Relaxed structures from a DFT study of these cases:
- NH3 adsorbed on a full inhibitor layer of (dimethylamino)trimethylsilane (bound by SiMe3(NMe2) → SiC5H14N* + ½ H2; 2.0 per nm²) on bare W(110)
- the reaction C5H14NSi* + NH3 → SiMe3(NMe2) + NH2* at a full inhibitor layer of (dimethylamino)trimethylsilane (bound by SiMe3(NMe2) → SiC5H14N* + ½ H2; 2.0 per nm²) on bare W(110)

They can include metastable forms and reference structures, such as a clean host or a free molecule. Learned potentials proposed many of the starting structures, and made any amorphous part.

A slab (C15H45N4Si3W84), relaxed in r2SCAN+rVV10 with the first 42 atoms held:
151
Lattice="12.9382 0 0 -5.9863 11.47 0 0 0 27.5" pbc="T T F"
W 3.862 0.273 6
W 11.586 0.819 6
W 6.373 1.365 6
W 1.159 1.912 6
W 8.883 2.458 6
W 3.669 3.004 6
W -1.545 3.55 6
W 6.179 4.096 6
W 0.965 4.643 6
W 8.69 5.189 6
W 3.476 5.735 6
W -1.738 6.281 6
W 5.986 6.827 6
W 0.772 7.374 6
W 8.497 7.92 6
W 3.283 8.466 6
W -1.931 9.012 6
W 5.793 9.558 6
W 0.579 10.104 6
W -4.635 10.651 6
W 3.09 11.197 6
W 0 0 8.235
W 7.724 0.546 8.235
W 2.51 1.092 8.235
W 10.235 1.639 8.235
W 5.021 2.185 8.235
W -0.193 2.731 8.235
W 7.531 3.277 8.235
W 2.317 3.823 8.235
W 10.042 4.37 8.235
W 4.828 4.916 8.235
W -0.386 5.462 8.235
W 7.338 6.008 8.235
W 2.124 6.554 8.235
W -3.09 7.101 8.235
W 4.635 7.647 8.235
W -0.579 8.193 8.235
W 7.145 8.739 8.235
W 1.931 9.285 8.235
W -3.283 9.832 8.235
W 4.441 10.378 8.235
W -0.772 10.924 8.235
W 5.801 9.548 10.438
W 3.871 0.271 10.469
W 11.591 0.831 10.472
W 6.376 1.381 10.464
W 1.167 1.918 10.482
W 8.888 2.463 10.488
W 3.664 2.99 10.482
W -1.538 3.567 10.473
W 6.181 4.108 10.478
W 0.956 4.63 10.486
W 8.68 5.185 10.487
W 3.466 5.718 10.471
W -1.753 6.267 10.469
W 5.976 6.825 10.466
W 0.772 7.375 10.478
W 8.483 7.904 10.467
W 3.277 8.474 10.475
W -1.936 9.014 10.453
W 0.593 10.113 10.484
W -4.626 10.665 10.468
W 3.079 11.19 10.475
W 0.03 0.004 12.605
W 10.299 1.663 12.612
W 5.082 2.167 12.619
W 4.777 4.903 12.62
W 2.12 6.56 12.606
W -3.137 7.101 12.614
W 4.588 7.672 12.595
W -0.61 8.218 12.583
W 7.12 8.765 12.597
W -3.276 9.788 12.605
W 4.432 10.349 12.61
W -0.716 10.92 12.595
W 7.784 0.522 12.681
W 2.564 1.035 12.715
W -0.152 2.7 12.713
W 7.561 3.259 12.672
W 2.291 3.84 12.689
W 9.977 4.403 12.735
W -0.442 5.497 12.711
W 7.288 6.065 12.725
W 1.875 9.238 12.813
C 9.484 0.273 14.3
H 4.342 10.924 14.459
H 10.057 1.161 14.711
C 0.959 3.123 14.65
H 7.911 3.26 14.713
C 8.899 3.852 14.688
H 1.937 3.714 14.753
H 4.917 5.74 14.96
N -0.449 5.767 14.977
N 2.716 0.855 15.12
H 4.785 1.196 15.067
N 7.002 6.07 15.128
H 6.65 11.171 15.086
H 9.534 3.133 15.226
H 0.291 3.768 15.219
H -0.859 6.676 15.155
H 5.923 7.879 15.249
H -4.026 10.35 15.239
H -2.262 10.472 15.202
H 5.875 4.271 15.296
H 7.679 8.072 15.312
N 1.834 9.45 15.255
H 3.826 2.643 15.42
H -1.052 5.076 15.415
H 0.479 5.728 15.389
H -2.897 7.201 15.432
H 2.149 7.376 15.448
H -0.03 8.472 15.4
H -0.127 10.226 15.424
C 5.78 5.334 15.523
H 3.615 8.337 15.544
C 3.909 1.573 15.614
C 6.848 7.446 15.647
C -3.174 10.932 15.599
H 6.638 1.22 15.707
Si 1.226 1.652 15.724
Si 2.537 11.065 15.742
Si 8.46 5.254 15.823
C 2.569 8.305 15.846
C 0.454 9.376 15.78
C -0.145 0.406 15.917
H 11.856 0.952 16.047
C -3.242 6.588 16.274
C 7.296 0.796 16.462
H 5.564 5.467 16.592
H 4.063 1.399 16.688
H 6.798 7.454 16.747
H -3.141 10.89 16.699
H -2.378 6.141 16.773
H 6.974 11.278 16.82
H 7.893 1.615 16.878
H 2.493 8.302 16.941
H 0.448 9.355 16.88
H 4.566 10.086 16.882
H -3.707 7.255 17.006
C 3.723 10.72 17.161
H 6.706 0.372 17.278
H 7.221 3.775 17.449
H 10.116 0.201 17.515
C 1.536 2.241 17.491
H 2.258 3.059 17.545
C 7.979 4.557 17.51
H 0.593 2.609 17.908
H 8.867 4.115 17.975
H 3.211 10.255 18.007
H 1.882 1.44 18.15
H 7.614 5.33 18.193

A slab (C15H45N4Si3W84), relaxed in r2SCAN+rVV10 with the first 42 atoms held:
151
Lattice="12.9382 0 0 -5.9863 11.47 0 0 0 27.5" pbc="T T F"
W 3.862 0.273 6
W 11.586 0.819 6
W 6.373 1.365 6
W 1.159 1.912 6
W 8.883 2.458 6
W 3.669 3.004 6
W -1.545 3.55 6
W 6.179 4.096 6
W 0.965 4.643 6
W 8.69 5.189 6
W 3.476 5.735 6
W -1.738 6.281 6
W 5.986 6.827 6
W 0.772 7.374 6
W 8.497 7.92 6
W 3.283 8.466 6
W -1.931 9.012 6
W 5.793 9.558 6
W 0.579 10.104 6
W -4.635 10.651 6
W 3.09 11.197 6
W 0 0 8.235
W 7.724 0.546 8.235
W 2.51 1.092 8.235
W 10.235 1.639 8.235
W 5.021 2.185 8.235
W -0.193 2.731 8.235
W 7.531 3.277 8.235
W 2.317 3.823 8.235
W 10.042 4.37 8.235
W 4.828 4.916 8.235
W -0.386 5.462 8.235
W 7.338 6.008 8.235
W 2.124 6.554 8.235
W -3.09 7.101 8.235
W 4.635 7.647 8.235
W -0.579 8.193 8.235
W 7.145 8.739 8.235
W 1.931 9.285 8.235
W -3.283 9.832 8.235
W 4.441 10.378 8.235
W -0.772 10.924 8.235
W 5.806 9.548 10.445
W 3.875 0.285 10.483
W 11.582 0.821 10.474
W 6.376 1.374 10.465
W 1.167 1.92 10.467
W 8.885 2.458 10.49
W 3.683 3.001 10.453
W -1.538 3.558 10.477
W 6.179 4.097 10.484
W 0.953 4.641 10.468
W 8.685 5.182 10.488
W 3.47 5.726 10.459
W -1.751 6.272 10.476
W 5.985 6.827 10.463
W 0.768 7.383 10.484
W 8.492 7.906 10.478
W 3.281 8.472 10.474
W -1.933 9.018 10.468
W 0.584 10.112 10.491
W -4.629 10.655 10.459
W 3.072 11.184 10.476
W 0.032 0.015 12.621
W 2.496 1.084 12.603
W 10.265 1.644 12.623
W 2.286 3.847 12.63
W 4.776 4.94 12.594
W 2.139 6.588 12.605
W -3.093 7.084 12.619
W 4.603 7.673 12.598
W -0.586 8.176 12.628
W 7.136 8.767 12.6
W -3.27 9.828 12.622
W 4.449 10.351 12.622
W -0.745 10.918 12.625
W 7.773 0.499 12.677
W 5.022 2.197 12.727
W -0.198 2.707 12.686
W 7.542 3.256 12.657
W 9.985 4.373 12.738
W -0.389 5.442 12.682
W 7.299 6.068 12.732
W 1.894 9.235 12.81
C 9.428 0.253 14.329
C 0.616 3.871 14.397
H 1.759 4.124 14.519
H 4.3 10.919 14.487
C 8.89 3.821 14.647
H 7.82 3.403 14.688
H 0.17 4.905 14.654
H 9.965 1.115 14.806
N 4.665 2.249 14.984
H 4.106 3.083 15.146
N 7.198 6.175 15.135
H 9.425 3.043 15.201
H 5.098 5.939 15.156
H -2.781 7.326 15.161
N 1.954 9.253 15.209
H -0.253 0.548 15.25
H 4.1 1.449 15.258
H 6.236 8.05 15.277
H 8.004 8.138 15.261
H 6.015 4.447 15.41
H 2.606 7.253 15.363
H 3.91 8.447 15.391
H -0.147 9.567 15.412
H 0.375 7.883 15.473
H 5.498 2.264 15.562
C 5.982 5.508 15.649
C 7.153 7.568 15.637
H 6.093 0.31 15.683
Si 8.684 5.318 15.73
C 2.898 8.239 15.742
Si 2.432 10.942 15.699
H -4.862 10.996 15.667
C 0.629 8.901 15.787
C 0.499 0.351 16.027
H -1.91 6.062 15.991
C -2.877 6.567 15.95
Si 0.536 3.093 16.13
C 6.948 0.413 16.347
N 1.303 1.538 16.268
H 11.176 2.17 16.258
H 7.234 1.47 16.399
H -1.762 3.907 16.553
C -1.221 2.98 16.749
H 5.884 5.641 16.735
H 7.153 7.592 16.737
H 2.878 8.221 16.84
H 12.905 0.02 16.936
H 2.97 0.437 16.911
H 2.506 4.449 16.89
H -3.031 7.101 16.895
H 0.661 8.937 16.886
H 4.549 10.339 16.92
C 1.474 4.3 17.224
H 0.982 5.276 17.171
C 3.6 10.818 17.17
C 2.334 1.267 17.252
H 6.679 0.081 17.354
H 2.968 2.138 17.413
H 9.812 0.365 17.508
H 7.581 3.927 17.525
C 8.325 4.727 17.489
H -1.232 2.796 17.828
H 9.248 4.33 17.921
H 3.16 10.285 18.017
H 7.985 5.534 18.144
H 1.918 0.966 18.227
H 1.497 3.993 18.272

A slab (C15H42N3Si3W84), relaxed in r2SCAN+rVV10 with the first 42 atoms held:
147
Lattice="12.9382 0 0 -5.9863 11.47 0 0 0 27.5" pbc="T T F"
W 3.862 0.273 6
W 11.586 0.819 6
W 6.373 1.365 6
W 1.159 1.912 6
W 8.883 2.458 6
W 3.669 3.004 6
W -1.545 3.55 6
W 6.179 4.096 6
W 0.965 4.643 6
W 8.69 5.189 6
W 3.476 5.735 6
W -1.738 6.281 6
W 5.986 6.827 6
W 0.772 7.374 6
W 8.497 7.92 6
W 3.283 8.466 6
W -1.931 9.012 6
W 5.793 9.558 6
W 0.579 10.104 6
W -4.635 10.651 6
W 3.09 11.197 6
W 0 0 8.235
W 7.724 0.546 8.235
W 2.51 1.092 8.235
W 10.235 1.639 8.235
W 5.021 2.185 8.235
W -0.193 2.731 8.235
W 7.531 3.277 8.235
W 2.317 3.823 8.235
W 10.042 4.37 8.235
W 4.828 4.916 8.235
W -0.386 5.462 8.235
W 7.338 6.008 8.235
W 2.124 6.554 8.235
W -3.09 7.101 8.235
W 4.635 7.647 8.235
W -0.579 8.193 8.235
W 7.145 8.739 8.235
W 1.931 9.285 8.235
W -3.283 9.832 8.235
W 4.441 10.378 8.235
W -0.772 10.924 8.235
W 5.805 9.547 10.444
W 3.866 0.269 10.477
W 11.582 0.821 10.467
W 6.367 1.377 10.466
W 1.168 1.917 10.476
W 8.882 2.459 10.488
W 3.671 2.984 10.465
W -1.54 3.554 10.467
W 6.186 4.115 10.472
W 0.956 4.642 10.468
W 8.686 5.183 10.49
W 3.475 5.728 10.459
W -1.744 6.268 10.481
W 5.985 6.831 10.469
W 0.773 7.385 10.482
W 8.491 7.907 10.477
W 3.282 8.472 10.476
W -1.932 9.017 10.469
W 0.582 10.11 10.489
W -4.622 10.67 10.478
W 3.07 11.184 10.472
W 0.024 0.03 12.609
W 10.265 1.646 12.614
W 5.055 2.175 12.599
W 2.303 3.87 12.609
W 4.794 4.925 12.604
W 2.134 6.587 12.614
W -3.103 7.083 12.621
W 4.603 7.67 12.603
W -0.588 8.181 12.626
W 7.136 8.771 12.606
W -3.274 9.825 12.619
W 4.44 10.357 12.616
W -0.75 10.917 12.628
W 7.761 0.504 12.669
W -0.196 2.705 12.659
W 7.551 3.258 12.663
W 9.987 4.377 12.732
W -0.398 5.455 12.659
W 7.31 6.06 12.742
W 2.499 1.097 12.777
W 1.89 9.229 12.816
C 9.393 0.262 14.311
C 0.708 3.727 14.427
H 1.781 4.159 14.534
H 4.213 10.895 14.503
C 8.931 3.768 14.646
H 7.886 3.298 14.704
H 9.946 1.115 14.78
H 0.157 4.567 14.913
N 7.202 6.09 15.148
N 2.445 1.402 15.169
H 4.536 1.698 15.179
H 9.514 3.009 15.184
H 5.102 5.852 15.153
H -2.697 7.197 15.234
N 1.964 9.292 15.208
H 6.237 7.962 15.31
H 8.005 8.049 15.322
H 12.307 0.348 15.364
H 3.603 3.183 15.352
H 6.006 4.345 15.385
H 2.799 7.364 15.401
H 3.986 8.672 15.418
H -0.153 9.432 15.405
H 5.889 0.222 15.509
H 0.509 7.801 15.534
H -4.348 10.934 15.495
C 3.646 2.134 15.645
C 5.982 5.406 15.64
H -2.588 11.031 15.561
Si 0.94 2.319 15.657
C 7.148 7.474 15.675
Si 2.3 11.027 15.66
C 2.473 0.074 15.836
Si 8.687 5.237 15.753
C 2.995 8.378 15.765
C 0.676 8.848 15.804
C -2.863 6.458 16.027
C -0.435 1.134 16.098
H 6.895 1.513 16.135
H -1.924 5.904 16.122
C 6.726 0.433 16.173
H 11.584 1.718 16.206
H 3.748 2.053 16.735
H 5.877 5.522 16.727
H 7.13 7.476 16.775
H 2.438 0.186 16.93
H 2.968 8.38 16.862
H 0.703 8.936 16.9
H -3.038 7 16.963
H -0.22 0.673 17.068
H 4.347 10.604 17.075
H 6.461 0.158 17.199
H 2.036 3.974 17.215
C 3.351 11.025 17.222
C 1.308 3.165 17.304
H 9.464 0.594 17.544
H 7.577 3.788 17.495
C 8.32 4.589 17.488
H 0.374 3.605 17.67
H 9.247 4.178 17.901
H 2.867 10.491 18.044
H 1.658 2.471 18.073
H 7.984 5.37 18.176

A slab (C15H42N3Si3W84), relaxed in r2SCAN+rVV10 with the first 42 atoms held:
147
Lattice="12.9382 0 0 -5.9863 11.47 0 0 0 27.5" pbc="T T F"
W 3.862 0.273 6
W 11.586 0.819 6
W 6.373 1.365 6
W 1.159 1.912 6
W 8.883 2.458 6
W 3.669 3.004 6
W -1.545 3.55 6
W 6.179 4.096 6
W 0.965 4.643 6
W 8.69 5.189 6
W 3.476 5.735 6
W -1.738 6.281 6
W 5.986 6.827 6
W 0.772 7.374 6
W 8.497 7.92 6
W 3.283 8.466 6
W -1.931 9.012 6
W 5.793 9.558 6
W 0.579 10.104 6
W -4.635 10.651 6
W 3.09 11.197 6
W 0 0 8.235
W 7.724 0.546 8.235
W 2.51 1.092 8.235
W 10.235 1.639 8.235
W 5.021 2.185 8.235
W -0.193 2.731 8.235
W 7.531 3.277 8.235
W 2.317 3.823 8.235
W 10.042 4.37 8.235
W 4.828 4.916 8.235
W -0.386 5.462 8.235
W 7.338 6.008 8.235
W 2.124 6.554 8.235
W -3.09 7.101 8.235
W 4.635 7.647 8.235
W -0.579 8.193 8.235
W 7.145 8.739 8.235
W 1.931 9.285 8.235
W -3.283 9.832 8.235
W 4.441 10.378 8.235
W -0.772 10.924 8.235
W 5.805 9.547 10.444
W 3.866 0.268 10.477
W 11.583 0.821 10.466
W 6.367 1.377 10.465
W 1.169 1.917 10.476
W 8.882 2.459 10.487
W 3.672 2.984 10.465
W -1.54 3.555 10.467
W 6.186 4.115 10.472
W 0.956 4.643 10.469
W 8.685 5.183 10.49
W 3.476 5.727 10.459
W -1.744 6.268 10.48
W 5.985 6.831 10.469
W 0.773 7.384 10.483
W 8.491 7.907 10.477
W 3.281 8.471 10.477
W -1.931 9.016 10.469
W 0.582 10.109 10.49
W -4.622 10.669 10.479
W 3.07 11.184 10.472
W 0.023 0.029 12.609
W 10.264 1.647 12.611
W 5.054 2.176 12.599
W 2.305 3.869 12.608
W 4.794 4.925 12.605
W 2.136 6.588 12.615
W -3.101 7.082 12.621
W 4.603 7.67 12.603
W -0.585 8.178 12.626
W 7.135 8.77 12.606
W -3.275 9.825 12.619
W 4.439 10.358 12.615
W -0.751 10.918 12.629
W 7.758 0.506 12.668
W -0.197 2.705 12.658
W 7.55 3.259 12.663
W 9.987 4.377 12.732
W -0.396 5.451 12.663
W 7.309 6.059 12.742
W 2.498 1.098 12.778
W 1.891 9.23 12.818
C 9.392 0.271 14.308
C 0.707 3.736 14.422
H 1.786 4.151 14.534
H 4.21 10.904 14.505
C 8.933 3.775 14.646
H 7.887 3.304 14.704
H 9.944 1.126 14.776
H 0.166 4.581 14.91
N 7.2 6.093 15.147
N 2.43 1.404 15.17
H 4.521 1.7 15.187
H 9.515 3.016 15.185
H 5.1 5.852 15.155
H -2.704 7.207 15.225
N 1.974 9.306 15.212
H 6.231 7.963 15.305
H 7.999 8.054 15.318
H 12.291 0.348 15.351
H 3.587 3.184 15.363
H 6.007 4.346 15.385
H 2.836 7.392 15.421
H 4.005 8.716 15.416
H -0.144 9.416 15.406
H 5.871 0.213 15.501
H -4.362 10.933 15.482
C 5.982 5.407 15.64
H 0.542 7.797 15.553
H -2.604 11.037 15.58
C 3.629 2.134 15.653
Si 0.922 2.321 15.65
C 7.143 7.477 15.672
Si 2.292 11.045 15.656
C 2.45 0.077 15.838
Si 8.687 5.244 15.752
C 3.02 8.412 15.773
C 0.693 8.849 15.813
C -2.867 6.47 16.021
C -0.451 1.133 16.086
H 6.865 1.524 16.101
H -1.925 5.921 16.118
C 6.708 0.442 16.157
H 11.565 1.713 16.198
H 3.727 2.049 16.743
H 5.878 5.523 16.727
H 7.125 7.481 16.772
H 2.394 0.188 16.931
H 2.999 8.428 16.869
H 0.717 8.948 16.908
H -3.043 7.016 16.955
H -0.233 0.67 17.055
H 4.336 10.663 17.089
H 6.449 0.181 17.189
H 2.017 3.961 17.229
C 3.331 11.066 17.226
C 1.278 3.161 17.303
H 9.421 0.637 17.547
H 7.59 3.789 17.497
C 8.326 4.595 17.488
H 0.345 3.609 17.658
H 9.257 4.191 17.901
H 2.85 10.525 18.046
H 1.609 2.458 18.072
H 7.987 5.375 18.176

A slab (C10H30N3Si2W84), relaxed in r2SCAN+rVV10 with the first 42 atoms held:
129
Lattice="12.9382 0 0 -5.9863 11.47 0 0 0 27.5" pbc="T T F"
W 3.862 0.273 6
W 11.586 0.819 6
W 6.373 1.365 6
W 1.159 1.912 6
W 8.883 2.458 6
W 3.669 3.004 6
W -1.545 3.55 6
W 6.179 4.096 6
W 0.965 4.643 6
W 8.69 5.189 6
W 3.476 5.735 6
W -1.738 6.281 6
W 5.986 6.827 6
W 0.772 7.374 6
W 8.497 7.92 6
W 3.283 8.466 6
W -1.931 9.012 6
W 5.793 9.558 6
W 0.579 10.104 6
W -4.635 10.651 6
W 3.09 11.197 6
W 0 0 8.235
W 7.724 0.546 8.235
W 2.51 1.092 8.235
W 10.235 1.639 8.235
W 5.021 2.185 8.235
W -0.193 2.731 8.235
W 7.531 3.277 8.235
W 2.317 3.823 8.235
W 10.042 4.37 8.235
W 4.828 4.916 8.235
W -0.386 5.462 8.235
W 7.338 6.008 8.235
W 2.124 6.554 8.235
W -3.09 7.101 8.235
W 4.635 7.647 8.235
W -0.579 8.193 8.235
W 7.145 8.739 8.235
W 1.931 9.285 8.235
W -3.283 9.832 8.235
W 4.441 10.378 8.235
W -0.772 10.924 8.235
W 5.802 9.545 10.443
W 3.868 0.273 10.465
W 11.585 0.826 10.471
W 6.37 1.372 10.462
W 1.162 1.918 10.485
W 8.885 2.457 10.483
W 3.666 2.991 10.479
W -1.547 3.558 10.49
W 6.182 4.096 10.467
W 0.962 4.638 10.484
W 8.679 5.183 10.472
W 3.47 5.725 10.465
W -1.74 6.27 10.482
W 5.975 6.824 10.473
W 0.777 7.385 10.476
W 8.491 7.916 10.466
W 3.281 8.47 10.482
W -1.931 9.015 10.458
W 0.588 10.116 10.484
W -4.626 10.668 10.474
W 3.076 11.187 10.48
W 0.02 0.008 12.615
W 5.06 2.179 12.609
W 7.549 3.304 12.635
W 4.805 4.916 12.624
W 7.325 6.009 12.64
W 2.104 6.551 12.616
W -3.154 7.154 12.592
W 4.62 7.649 12.628
W -0.611 8.213 12.616
W 7.126 8.745 12.607
W -3.276 9.822 12.619
W 4.439 10.361 12.602
W -0.729 10.915 12.605
W 7.768 0.534 12.67
W 2.558 1.054 12.734
W 10.274 1.696 12.664
W -0.134 2.673 12.691
W 2.301 3.861 12.661
W 10.022 4.359 12.721
W -0.438 5.542 12.698
W 1.897 9.226 12.813
C 9.427 0.262 14.304
N -1.75 5.062 14.387
H 4.273 10.926 14.487
C 0.909 3.332 14.599
H 9.948 1.169 14.748
H 1.949 3.805 14.683
H -2.055 5.858 14.937
H 4.74 1.608 15.008
H -1.556 4.289 15.018
N 2.687 1.103 15.117
H 0.352 4.123 15.115
H 6.658 11.321 15.146
N 2.017 9.281 15.198
H -3.936 10.559 15.344
H 3.687 2.971 15.396
H 2.823 7.335 15.37
H 4.037 8.619 15.375
H -0.095 9.437 15.419
H -2.184 10.793 15.355
H 5.984 0.176 15.631
C 3.844 1.909 15.572
H 0.557 7.803 15.554
Si 1.163 1.874 15.719
C 3.042 8.344 15.732
Si 2.392 11.004 15.682
C -3.135 11.216 15.69
C 0.733 8.85 15.814
C -0.158 0.58 15.957
H 11.82 1.087 16.09
H 7.006 1.512 16.116
C 6.851 0.435 16.231
H 4.048 1.737 16.636
H 3.033 8.341 16.828
H -3.14 11.251 16.789
H 0.051 0.013 16.871
H 0.772 8.946 16.909
H 4.461 10.49 17.033
C 3.486 10.948 17.209
H 6.642 0.219 17.283
H 9.643 0.507 17.54
C 1.476 2.516 17.463
H 2.172 3.356 17.487
H 0.526 2.866 17.877
H 3.003 10.421 18.036
H 1.85 1.742 18.139
